Relaxed point defects in SnB4O7 (Pmn21)

Each is one defect in a periodic cell, named by the atoms that it adds and removes. Nearby atoms may have rearranged, and its site needn't be the most stable one. Unless it was free, the lattice is the bulk crystal's, which may come from another functional.

Sn in place of one O atom (B40O69Sn11, charge +1, atomic moments summing to 0.8 μB), loosely relaxed in r2SCAN:
120
Lattice="0 -4.4513 8.4727 0 8.9025 4.2363 -10.8726 -4.4513 0" pbc="T T T"
O -6.851 -3.31 1.189
O -2.423 -0.644 1.184
O -9.163 -2.913 1.557
O -1.714 1.536 1.554
B -8.048 -3.739 1.796
B -2.832 0.712 1.79
B -9.172 -1.516 1.884
B -1.359 -1.472 1.915
B -1.698 2.933 1.88
Sn -5.437 -0.828 2.109
O -7.782 -3.907 3.306
O -9.24 -1.29 3.305
O -1.502 -1.241 3.329
O -3.091 0.538 3.303
O -7.762 0.558 3.31
O -1.627 3.16 3.302
O -3.1 5.01 3.31
O -5.405 -3.46 3.587
O -5.447 0.993 3.601
O -6.908 -1.615 3.74
O -3.879 -1.617 3.728
O -6.998 2.827 3.674
O -3.96 2.838 3.732
B -8.157 -5.241 3.938
B -8.081 -0.802 3.924
B -2.722 -0.797 3.936
B -8.149 3.64 3.909
B -2.787 3.647 3.92
B -4.119 5.883 4.041
B -6.72 -3.023 4.055
B -4.092 -3.006 4.054
B -6.758 1.444 4.053
B -4.143 1.431 4.054
Sn -0.001 0.994 4.211
Sn 0.001 5.244 4.266
O -8.493 -5.024 5.441
O -6.907 -3.268 5.446
O -3.917 -3.259 5.445
O -8.468 -0.565 5.406
O -2.38 -0.572 5.44
O -8.455 3.811 5.423
O -2.403 3.88 5.406
O -6.951 1.245 5.458
O -3.958 1.194 5.451
O -3.936 5.674 5.452
O -10.871 -1.057 5.61
O -10.871 -5.52 5.733
O -0.003 7.868 5.699
O -9.278 -2.835 5.78
O -9.35 1.578 5.817
O -1.587 1.613 5.789
O -1.531 6.028 5.808
O -1.551 -2.835 5.873
B -8.109 -3.677 6.038
B -2.723 -3.683 6.045
B -8.14 0.793 6.041
B -2.76 0.777 6.042
B -2.737 5.238 6.036
B -9.494 -1.434 6.086
B -1.373 3.017 6.088
B -9.521 -5.887 6.224
B -1.35 -1.431 6.225
B -9.52 2.982 6.153
Sn -5.415 -5.294 6.313
Sn -5.447 -0.796 6.339
Sn -5.428 3.652 6.362
O -7.795 -3.875 7.549
O -3.05 -3.912 7.535
O -9.368 -1.191 7.51
O -7.845 0.587 7.537
O -1.497 3.261 7.511
O -3.02 5.038 7.536
O -9.318 -5.653 7.622
O -1.551 -1.186 7.62
O -3.095 0.58 7.551
O -9.377 3.219 7.567
O -5.444 -3.442 7.747
O -3.924 -1.648 7.849
O -5.461 1.053 7.785
O -6.939 -6.105 7.855
O -6.997 -1.584 7.915
O -3.867 2.873 7.923
O -6.999 2.847 7.956
B -2.723 -5.267 8.145
B -8.045 -5.241 8.158
B -4.139 -3.038 8.237
Sn -10.866 -2.737 8.215
B -8.158 -0.76 8.153
B -2.824 -0.78 8.16
B -2.704 3.693 8.155
B -6.728 -2.98 8.259
B -6.775 1.458 8.28
B -4.153 1.488 8.276
Sn -0.001 -3.824 8.493
Sn 0 5.743 8.492
Sn 0 -0.64 9.404
O -4.023 -3.308 9.646
O -8.511 -0.57 9.64
O -2.348 3.883 9.64
O -8.078 -5.099 9.695
O -6.806 -3.167 9.68
O -2.79 -0.642 9.693
O -6.946 1.199 9.674
O -4.063 1.295 9.689
O -10.869 -1.274 9.874
O -9.152 -2.873 10.046
O -1.713 1.578 10.044
O -9.316 1.614 10.104
B -7.98 -3.659 10.275
B -8.14 0.77 10.277
B -2.888 0.794 10.276
B -9.487 -1.523 10.403
B -1.378 2.926 10.403
Sn -5.451 -0.844 10.559
O -9.396 -1.211 11.796
O -7.816 0.543 11.772
O -1.475 3.235 11.797
O -5.421 0.982 12.036
O -3.879 2.823 12.144
B -6.727 1.409 12.488

Sn in place of one O atom (B40O69Sn11, charge -1, atomic moments summing to 0.7 μB), loosely relaxed in r2SCAN:
120
Lattice="0 -4.4513 8.4727 0 8.9025 4.2363 -10.8726 -4.4513 0" pbc="T T T"
O -6.812 -3.351 1.164
O -2.432 -0.651 1.167
O -9.096 -2.922 1.517
O -1.773 1.531 1.518
B -8.012 -3.777 1.772
B -2.859 0.676 1.764
B -1.326 -1.456 1.936
B -9.13 -1.563 1.954
B -1.743 2.891 1.955
Sn -5.422 -0.839 2.08
O -7.733 -3.896 3.286
O -1.5 -1.182 3.329
O -7.787 0.549 3.3
O -3.136 0.549 3.281
O -3.092 5.001 3.302
O -9.058 -1.5 3.381
O -1.817 2.953 3.382
O -5.381 -3.474 3.589
O -5.473 0.97 3.575
O -3.867 -1.619 3.712
O -6.994 2.828 3.668
O -6.783 -1.577 3.811
O -4.094 2.873 3.795
B -8.162 -5.22 3.924
B -2.717 -0.781 3.922
B -8.182 3.624 3.9
B -4.072 -3.006 4.049
B -8.022 -0.829 3.976
B -6.776 1.442 4.034
B -4.191 1.432 4.045
B -2.855 3.621 3.973
B -4.117 5.883 4.023
B -6.675 -3.014 4.057
Sn -0.001 5.652 4.158
Sn 0.001 1.035 4.257
O -8.474 -5.013 5.428
O -6.876 -3.278 5.444
O -3.903 -3.232 5.448
O -8.448 -0.554 5.42
O -2.397 -0.561 5.427
O -6.936 1.239 5.441
O -3.997 1.174 5.44
O -8.444 3.801 5.407
O -2.431 3.889 5.42
O -3.958 5.665 5.432
O 0 3.337 5.604
O -0.003 7.814 5.693
O -10.869 -5.426 5.765
O -9.228 -2.825 5.788
O -1.531 -2.812 5.846
O -1.645 1.624 5.795
O -9.31 1.593 5.877
O -1.577 6.043 5.854
B -8.088 -3.673 6.03
B -2.7 -3.659 6.039
B -8.129 0.799 6.043
B -2.785 0.779 6.032
B -2.752 5.243 6.034
B -9.524 -1.426 6.103
B -1.347 3.023 6.103
B -9.529 -5.863 6.19
B -1.337 -1.404 6.194
B -9.553 3 6.178
Sn -5.409 -5.307 6.313
Sn -5.448 -0.798 6.339
Sn -5.425 3.633 6.362
O -7.77 -3.894 7.545
O -3.025 -3.916 7.521
O -9.371 -1.155 7.51
O -7.812 0.577 7.537
O -3.13 0.563 7.546
O -1.49 3.297 7.509
O -3.042 5.033 7.536
O -9.285 -5.667 7.59
O -1.578 -1.186 7.591
O -9.38 3.286 7.569
O -5.432 -3.455 7.705
O -5.473 1.066 7.766
O -6.917 -6.115 7.865
O -3.934 -1.662 7.86
O -7.001 -1.611 7.933
O -7.012 2.847 7.939
O -3.856 2.855 7.949
B -2.691 -5.283 8.134
B -8.162 -0.768 8.141
B -2.692 3.69 8.143
B -8.049 -5.26 8.152
Sn -10.866 -3.106 8.164
B -4.134 -3.056 8.216
B -2.82 -0.797 8.155
B -6.712 -3.011 8.252
B -6.786 1.462 8.273
B -4.168 1.469 8.276
Sn 0 5.411 8.54
Sn -10.868 -7.517 8.616
O -4.051 -3.344 9.621
O -8.526 -0.526 9.625
O -2.326 3.929 9.625
O -8.089 -5.112 9.687
O -6.734 -3.248 9.669
O -2.787 -0.652 9.689
O -6.953 1.225 9.674
O -4.134 1.228 9.687
O -10.868 -1.285 9.844
O -9.022 -2.81 9.92
O -1.843 1.639 9.918
Sn -0.002 -0.453 10.047
O -9.329 1.635 10.069
B -7.952 -3.671 10.25
B -8.156 0.793 10.268
B -2.919 0.785 10.255
B -9.474 -1.529 10.353
B -1.39 2.92 10.352
Sn -5.476 -0.841 10.55
O -9.372 -1.295 11.759
O -7.832 0.541 11.757
O -1.503 3.143 11.76
O -5.418 0.97 11.999
O -3.893 2.826 12.136
B -6.72 1.391 12.468

Sn in place of one B atom (B39O70Sn11, charge +1), loosely relaxed in r2SCAN:
120
Lattice="0 -4.4513 8.4727 0 8.9025 4.2363 -10.8726 -4.4513 0" pbc="T T T"
O -7.065 -3.161 1.182
O -2.339 -0.548 1.162
O -9.462 -3.407 1.604
Sn -9.627 -1.542 1.572
O -1.588 1.683 1.55
B -8.108 -3.887 1.784
B -2.709 0.829 1.776
B -1.312 -1.481 1.919
B -1.562 3.082 1.874
Sn -5.389 -0.805 2.147
O -7.786 -3.95 3.28
O -1.462 -1.198 3.317
O -7.758 0.576 3.289
O -3.025 0.595 3.291
O -1.575 3.262 3.306
O -3.102 5.057 3.306
O -9.393 -1.176 3.467
O -5.41 -3.408 3.552
O -5.403 0.989 3.591
O -6.947 2.812 3.627
O -7.002 -1.627 3.652
O -3.85 -1.583 3.677
O -3.92 2.865 3.717
B -8.154 -5.278 3.939
B -8.131 -0.784 3.948
B -2.68 -0.761 3.905
B -8.101 3.6 3.907
B -2.755 3.687 3.928
B -6.746 -3.013 4.007
B -4.089 -2.977 4.033
B -6.729 1.431 4.036
B -4.092 1.459 4.037
B -4.139 5.909 4.066
Sn -0.013 5.147 4.232
Sn -10.868 -3.717 4.285
O -6.921 -3.248 5.396
O -3.921 -3.203 5.431
O -2.362 -0.553 5.411
O -6.921 1.229 5.443
O -3.926 1.234 5.441
O -8.315 3.651 5.422
O -2.395 3.886 5.421
O -8.496 -5.035 5.453
O -8.403 -0.601 5.454
O -3.947 5.677 5.464
O -10.863 -1.019 5.69
O -10.835 3.323 5.659
O -10.853 -5.472 5.793
O -9.301 -2.847 5.814
O -1.543 -2.835 5.849
O -9.332 1.502 5.834
O -1.547 1.611 5.829
O -1.564 6.045 5.829
B -8.117 -3.647 6.01
B -2.73 -3.644 6.034
B -8.113 0.761 6.044
B -2.733 0.8 6.033
B -2.738 5.251 6.042
B -1.334 3.015 6.14
B -9.527 -5.91 6.239
B -9.513 -1.453 6.151
B -1.34 -1.44 6.216
B -9.504 2.885 6.159
Sn -5.391 -5.239 6.321
Sn -5.431 -0.771 6.321
Sn -5.414 3.62 6.387
O -3.056 -3.881 7.523
O -7.749 -3.826 7.492
O -7.829 0.596 7.549
O -3.077 0.609 7.546
O -3.033 5.042 7.54
O -9.371 -1.205 7.552
O -1.55 -1.158 7.587
O -9.355 3.173 7.562
O -1.497 3.244 7.554
O -9.284 -5.644 7.685
O -6.915 -6.062 7.812
O -5.422 -3.407 7.791
O -5.445 1.04 7.794
O -3.915 -1.598 7.874
O -6.97 -1.543 7.869
O -3.888 2.884 7.904
O -6.97 2.837 7.986
B -7.978 -5.143 8.08
B -8.162 -0.764 8.137
B -2.783 -0.759 8.141
B -2.707 3.696 8.142
B -2.745 -5.233 8.159
Sn -0.046 -4.07 8.288
B -4.109 -2.986 8.257
B -6.705 -2.908 8.25
B -6.767 1.441 8.294
B -4.141 1.491 8.271
Sn -0.171 1.097 8.357
Sn -10.85 0.865 8.505
O -8.089 -4.916 9.569
O -8.504 -0.58 9.644
O -2.38 3.898 9.639
O -3.933 -3.231 9.658
O -6.847 -3.022 9.678
O -2.655 -0.568 9.677
O -6.936 1.186 9.69
O -4.02 1.326 9.687
O -0.395 -0.664 9.821
O -0.008 3.354 9.931
O -9.261 -2.882 10.043
O -1.65 1.61 10.004
O -9.318 1.599 10.132
B -8.001 -3.565 10.252
B -8.132 0.763 10.291
B -2.852 0.822 10.275
B -9.523 -1.501 10.372
B -1.376 2.977 10.367
Sn -5.431 -0.826 10.577
O -9.361 -1.231 11.794
O -7.813 0.536 11.779
O -1.528 3.213 11.78
O -5.45 0.989 12.102
O -3.912 2.864 12.196
B -6.771 1.447 12.491

Sn in place of one B atom (B39O70Sn11, charge -1), loosely relaxed in r2SCAN:
120
Lattice="0 -4.4513 8.4727 0 8.9025 4.2363 -10.8726 -4.4513 0" pbc="T T T"
O -8.887 -2.96 1.044
O -2.366 -0.54 1.162
O -1.765 1.714 1.48
B -7.952 -3.793 1.638
B -2.794 0.815 1.77
B -1.581 3.094 1.823
B -1.318 -1.437 1.907
Sn -5.488 -0.756 2.096
Sn -10.2 -2.385 2.407
O -7.828 -3.871 3.22
O -1.482 -1.162 3.307
O -7.732 0.608 3.305
O -3.047 0.608 3.294
O -1.581 3.261 3.285
O -3.047 5.075 3.296
O -5.441 -3.378 3.525
O -9.412 -0.924 3.501
O -5.401 1.007 3.575
O -6.919 2.823 3.642
O -7.041 -1.603 3.663
O -3.872 -1.568 3.702
O -3.915 2.884 3.721
B -8.181 -5.225 3.897
B -2.702 -0.755 3.91
B -8.073 3.619 3.895
B -2.737 3.708 3.929
B -6.778 -2.992 3.992
B -4.123 -2.967 4.027
B -8.129 -0.703 3.954
B -6.722 1.443 4.031
B -4.095 1.464 4.037
B -4.075 5.931 4.016
Sn -10.835 0.678 4.134
Sn -0.117 0.529 4.607
O -8.537 -5.008 5.402
O -6.919 -3.27 5.382
O -3.993 -3.241 5.427
O -2.36 -0.539 5.42
O -3.959 1.214 5.435
O -6.902 1.256 5.449
O -8.338 3.71 5.394
O -2.376 3.929 5.414
O -6.676 5.463 5.388
O -3.943 5.686 5.426
O -8.371 -0.562 5.498
O -10.833 3.399 5.646
O -10.855 -1.019 5.693
O -1.638 -2.879 5.831
O -9.248 -2.796 5.847
O -9.318 1.547 5.813
O -1.568 6.088 5.847
O -0.002 -1.259 5.854
O -1.644 1.685 5.934
B -8.114 -3.655 6.029
B -2.798 -3.673 6.034
B -2.731 5.29 6.032
B -8.104 0.799 6.05
B -2.769 0.822 6.069
B -9.51 2.941 6.133
B -1.369 -1.547 6.246
B -9.504 -1.427 6.173
B -1.326 3.059 6.182
B -9.508 -5.985 6.255
Sn -5.458 -0.731 6.322
Sn -5.381 3.693 6.307
Sn -5.478 -5.253 6.355
O -7.757 -3.872 7.5
O -3.095 -3.869 7.529
O -3.125 0.572 7.538
O -9.371 3.225 7.527
O -3.071 5.067 7.537
O -9.322 -5.628 7.61
O -1.6 -1.216 7.597
O -9.386 -1.132 7.575
O -7.808 0.628 7.556
O -1.447 3.387 7.574
O -5.459 -3.423 7.766
O -5.439 1.085 7.79
O -6.996 -1.563 7.851
O -3.963 -1.608 7.93
O -3.824 2.873 7.88
O -6.941 -6.1 7.953
O -6.987 2.895 7.953
B -2.818 -0.769 8.143
B -8.147 -0.745 8.146
Sn -10.813 -8.405 8.226
B -8.094 -5.231 8.238
B -2.719 -5.206 8.153
B -6.765 -2.957 8.232
B -2.703 3.718 8.153
B -4.162 -3.012 8.256
B -6.757 1.502 8.273
B -4.122 1.514 8.267
Sn -10.867 0.702 8.418
Sn -10.773 -3.836 8.472
O -8.309 -4.918 9.611
O -8.442 -0.586 9.64
O -2.418 3.879 9.649
O -4.046 -3.304 9.661
O -6.896 -3.073 9.657
O -2.612 -0.514 9.651
O -6.887 1.225 9.669
O -3.979 1.351 9.678
O -10.865 -1.01 9.939
O -0.282 -0.902 9.858
O -1.586 1.619 10.025
O -9.304 -2.846 10.073
O -9.237 1.554 10.147
B -8.081 -3.651 10.205
B -8.062 0.766 10.286
B -2.792 0.869 10.255
B -9.516 -1.464 10.357
B -1.351 2.99 10.362
Sn -5.42 -0.817 10.551
O -7.689 0.504 11.741
O -9.339 -1.171 11.776
O -1.503 3.272 11.771
O -5.356 1.045 11.953
O -3.875 2.88 12.175
B -6.653 1.405 12.472

Sn in place of one B atom (B39O70Sn11, charge -2, atomic moments summing to 0.7 μB), loosely relaxed in r2SCAN:
120
Lattice="0 -4.4513 8.4727 0 8.9025 4.2363 -10.8726 -4.4513 0" pbc="T T T"
O -2.382 -0.541 1.159
O -8.333 -2.562 1.436
O -1.796 1.718 1.482
B -7.763 -3.73 1.743
B -2.814 0.806 1.767
B -1.313 -1.452 1.907
B -1.582 3.084 1.853
Sn -10.139 -2.552 2.126
Sn -5.512 -0.808 2.151
O -7.707 -3.93 3.274
O -1.482 -1.14 3.311
O -7.781 0.58 3.284
O -3.078 0.609 3.289
O -1.599 3.225 3.314
O -3.034 5.073 3.296
O -5.416 -3.367 3.528
O -9.438 -1.067 3.468
O -5.443 1.04 3.561
O -7.026 -1.606 3.718
O -3.867 -1.567 3.706
O -7.011 2.844 3.659
O -3.938 2.893 3.737
B -8.148 -5.244 3.901
B -8.178 -0.758 3.924
B -2.697 -0.747 3.913
B -8.146 3.705 3.932
B -2.748 3.704 3.945
B -6.738 -3.009 4.026
B -4.117 -2.973 4.032
B -6.784 1.453 4.02
B -4.124 1.464 4.033
B -4.071 5.926 4.004
Sn -10.819 0.537 4.052
Sn -0.052 0.635 4.486
O -6.505 5.23 5.328
O -8.502 -5.014 5.395
O -6.884 -3.265 5.412
O -4.001 -3.242 5.434
O -2.362 -0.529 5.418
O -6.917 1.238 5.436
O -3.971 1.199 5.428
O -8.45 3.877 5.397
O -2.392 3.918 5.423
O -3.948 5.668 5.409
O -8.427 -0.551 5.484
O -10.866 -1.046 5.699
O -10.871 3.377 5.654
O -10.866 -5.662 5.811
O -9.233 -2.81 5.838
O -1.659 -2.84 5.769
O -9.295 1.605 5.812
O -1.656 1.68 5.944
O -1.587 6.08 5.858
B -8.091 -3.662 6.024
B -2.796 -3.66 6.028
B -8.134 0.812 6.039
B -2.735 5.288 6.03
B -2.765 0.814 6.061
B -9.549 2.993 6.131
B -9.502 -5.98 6.2
B -1.362 -1.51 6.208
B -9.508 -1.437 6.171
B -1.334 3.041 6.195
Sn -5.47 -0.773 6.316
Sn -5.334 3.574 6.299
Sn -5.475 -5.286 6.404
O -7.739 -3.901 7.472
O -3.087 -3.869 7.523
O -7.807 0.599 7.549
O -3.122 0.555 7.535
O -9.373 3.281 7.536
O -3.082 5.055 7.541
O -9.286 -5.716 7.57
O -9.391 -1.16 7.577
O -1.586 -1.223 7.582
O -1.454 3.383 7.58
O -5.457 -3.425 7.765
O -5.432 1.052 7.786
O -7.004 -1.581 7.859
O -3.954 -1.615 7.934
O -6.99 2.832 7.94
O -3.812 2.846 7.901
O -6.891 -6.08 8.065
B -8.162 -0.758 8.145
B -2.799 -0.779 8.143
B -8.108 -5.24 8.225
B -2.716 -5.219 8.154
Sn -0.031 -3.784 8.188
B -6.769 -2.977 8.228
B -2.703 3.711 8.163
B -4.16 -3.017 8.258
B -6.755 1.459 8.269
B -4.111 1.484 8.272
Sn -0.023 5.201 8.42
Sn -10.68 -3.855 8.536
O -8.537 -4.76 9.498
O -6.923 -3.104 9.648
O -8.451 -0.575 9.647
O -4.066 -3.317 9.658
O -2.611 -0.526 9.659
O -6.874 1.193 9.67
O -3.986 1.317 9.679
O -2.424 3.888 9.653
O -0.293 -0.882 9.925
O -0.022 3.457 9.926
O -1.595 1.616 9.996
O -9.231 1.57 10.05
B -8.142 -3.604 10.194
O -9.338 -2.77 10.15
B -2.785 0.855 10.246
B -8.075 0.774 10.27
B -9.558 -1.397 10.398
B -1.364 2.985 10.37
Sn -5.451 -0.825 10.56
O -9.395 -1.065 11.793
O -7.727 0.577 11.753
O -1.541 3.203 11.776
O -5.347 1.073 11.881
O -3.894 2.884 12.183
B -6.621 1.38 12.487
